Relaxed structures: P4/nmm LaOCl(001) on Pm-3m Mg3NF3(100)

1 cell of LaOCl(001) on 1 of Mg3NF3(100), with [010] along [010]; the film is strained by +2.0% and +2.0% in the plane and −2.1% along its normal. The learned potential PET-MAD placed the film on the substrate, for up to three pairs of terminations. DFT then relaxed up to 6 Å on each side of the interface, with the rest of the substrate held and the rest of the film rigid, and the same atoms of each slab alone.

The interface (6 Cl, 15 F, 6 La, 15 Mg, 5 N and 6 O atoms), relaxed in r2SCAN+rVV10:
53
Lattice="4.1812 0 0 0 4.1812 0 0 0 53.76" pbc="T T F"
F 4.177 4.178 6.846
N 2.085 2.088 7.095
Mg 4.176 2.087 7.056
Mg 2.086 4.178 7.057
Mg 2.087 2.088 9.187
F 4.178 2.087 9.194
F 2.086 4.179 9.194
F 0 0 11.3
N 2.09 2.09 11.296
Mg 4.18 2.089 11.289
Mg 2.091 4.18 11.288
F 2.091 0 13.391
F 0 2.091 13.391
Mg 2.091 2.091 13.391
F 0 0 15.482
Mg 2.091 0 15.482
Mg 0 2.091 15.482
N 2.091 2.091 15.482
F 2.091 0 17.572
F 0 2.091 17.572
Mg 2.091 2.091 17.572
F 0 0 19.663
Mg 2.091 0 19.663
Mg 0 2.091 19.663
N 2.091 2.091 19.663
F 2.088 0.001 21.765
Mg 2.088 2.091 21.76
F 4.179 2.091 21.765
Mg 2.087 0.001 23.873
F 4.178 0.001 23.858
N 2.087 2.092 23.855
Mg 4.177 2.092 23.873
Mg 2.086 2.092 25.906
F 2.087 0.002 25.988
F 4.174 2.091 25.988
Cl 2.063 2.098 28.441
La 4.145 0.01 29.669
O 2.056 0.009 30.852
O 4.147 2.099 30.852
La 2.055 2.1 32.025
Cl 4.141 0.01 33.338
Cl 2.05 2.102 35.117
La 4.141 0.011 36.429
O 2.05 0.011 37.6
O 4.141 2.101 37.603
La 2.05 2.101 38.774
Cl 4.141 0.01 40.086
Cl 2.05 2.102 41.865
La 4.142 0.011 43.201
O 2.055 0.011 44.365
O 4.145 2.101 44.366
La 2.051 2.101 45.538
Cl 4.141 0.012 46.926

The strained slab of P4/nmm LaOCl(001) alone (6 Cl, 6 La and 6 O atoms), relaxed in r2SCAN+rVV10:
18
Lattice="4.1812 0 0 0 4.1812 0 0 0 32" pbc="T T F"
Cl 2.025 2.105 6.701
La 4.116 0.015 8.078
O 2.026 0.015 9.251
O 4.116 2.105 9.251
La 2.026 2.106 10.423
Cl 4.115 0.015 11.739
Cl 2.025 2.107 13.518
La 4.115 0.015 14.829
O 2.025 0.015 16.001
O 4.115 2.105 16.004
La 2.025 2.106 17.175
Cl 4.115 0.015 18.487
Cl 2.025 2.107 20.266
La 4.116 0.015 21.602
O 2.029 0.015 22.766
O 4.119 2.106 22.767
La 2.025 2.105 23.939
Cl 4.115 0.017 25.327

The interface (6 Cl, 15 F, 6 La, 15 Mg, 5 N and 6 O atoms), relaxed in r2SCAN+rVV10:
53
Lattice="4.1812 0 0 0 4.1812 0 0 0 53.76" pbc="T T F"
Mg 2.087 2.087 7.043
F 4.176 2.088 6.974
F 2.084 4.179 6.973
N 2.087 2.088 9.096
Mg 4.178 2.087 9.07
Mg 2.085 4.179 9.069
F 4.178 4.179 9.108
Mg 2.089 2.089 11.187
F 4.179 2.089 11.188
F 2.087 4.18 11.188
F 0 0 13.283
Mg 2.091 0 13.283
Mg 0 2.091 13.283
N 2.091 2.091 13.283
F 2.091 0 15.374
F 0 2.091 15.374
Mg 2.091 2.091 15.374
F 0 0 17.464
Mg 2.091 0 17.464
Mg 0 2.091 17.464
N 2.091 2.091 17.464
F 2.091 0 19.555
F 0 2.091 19.555
Mg 2.091 2.091 19.555
F 0 0 21.647
Mg 2.091 0 21.653
Mg 0 2.091 21.653
N 2.091 2.091 21.655
F 2.092 0 23.748
F 0 2.091 23.748
Mg 2.091 2.09 23.755
F 0.001 0 25.566
Mg 2.091 0 25.837
Mg 0.001 2.091 25.837
N 2.091 2.091 25.935
Cl 4.18 4.179 28.357
La 2.089 2.088 29.57
O 4.18 2.088 30.748
O 2.089 4.178 30.748
La 4.18 4.178 31.919
Cl 2.089 2.087 33.229
Cl 4.179 4.179 35.008
La 2.089 2.088 36.32
O 4.179 2.088 37.491
O 2.089 4.178 37.494
La 4.179 4.178 38.665
Cl 2.089 2.087 39.977
Cl 4.179 4.179 41.756
La 2.09 2.088 43.092
O 0.003 2.088 44.256
O 2.093 4.179 44.257
La 4.18 4.178 45.429
Cl 2.089 2.09 46.817
